Relaxed surfaces of Zr2BTe (P63/mmc)

Miller indices refer to the conventional cell with roughly a = 3.6 Å, c = 13.3 Å. A slab's termination, or an adsorbate's site, needn't be the most stable one. Unless it was free, the lattice is the bulk crystal's, which may come from another functional.

A (0001) slab (2 B, 2 Te and 4 Zr atoms), relaxed in RPBE with the first 5 atoms held:
8
Lattice="3.6724 0 0 -1.8362 3.1804 0 0 0 26.3906" pbc="T T F"
Zr 0 2.12 6.35
B 0 0 7.418
Zr 1.836 1.06 8.729
Te 0 2.12 10.886
Zr 1.836 1.06 13.004
B 0 0 14.269
Zr 0 2.12 15.597
Te 1.836 1.06 17.693

A (0001) slab with CO added as an adsorbate (6 B, 1 C, 1 O, 6 Te and 12 Zr atoms), relaxed in RPBE with the first 15 atoms held:
26
Lattice="0 6.3609 0 -5.5087 3.1804 0 0 0 26.3906" pbc="T T F"
Te -1.836 1.06 6.204
Te -3.672 4.241 6.204
Te 0 4.241 6.204
Zr -3.672 2.12 8.297
Zr 0 2.12 8.297
Zr -1.836 5.301 8.297
B 0 0 9.627
B -1.836 3.18 9.627
B -3.672 6.361 9.627
Zr -1.836 1.06 10.886
Zr -3.672 4.241 10.886
Zr 0 4.241 10.886
Te -3.672 2.12 13.004
Te 0 2.12 13.004
Te -1.836 5.301 13.004
Zr -1.829 1.056 15.13
Zr -3.674 4.239 15.142
Zr -5.508 7.423 15.142
B -1.831 3.185 16.416
B -3.674 6.354 16.417
B -0.015 0.009 16.456
Zr -3.662 2.114 17.59
Zr -0.053 2.105 17.602
Zr -1.85 5.354 17.602
C -5.414 3.126 18.358
O -0.995 0.574 18.978

A (0001) slab with CO added as an adsorbate (6 B, 1 C, 1 O, 6 Te and 12 Zr atoms), relaxed in RPBE with the first 15 atoms held:
26
Lattice="0 6.3609 0 -5.5087 3.1804 0 0 0 26.3906" pbc="T T F"
Te -1.836 1.06 6.204
Te -3.672 4.241 6.204
Te 0 4.241 6.204
Zr -3.672 2.12 8.297
Zr 0 2.12 8.297
Zr -1.836 5.301 8.297
B 0 0 9.627
B -1.836 3.18 9.627
B -3.672 6.361 9.627
Zr -1.836 1.06 10.886
Zr -3.672 4.241 10.886
Zr 0 4.241 10.886
Te -3.672 2.12 13.004
Te 0 2.12 13.004
Te -1.836 5.301 13.004
Zr -1.836 1.06 15.098
Zr -3.671 4.243 15.183
Zr -0.001 4.243 15.183
B -1.836 3.15 16.334
B -5.482 3.176 16.378
B -3.699 6.357 16.379
Zr -0.151 2.05 17.637
Zr -3.522 2.05 17.637
Zr -1.836 5.508 17.644
C -1.836 7.286 18.827
O -1.834 2.179 19.263
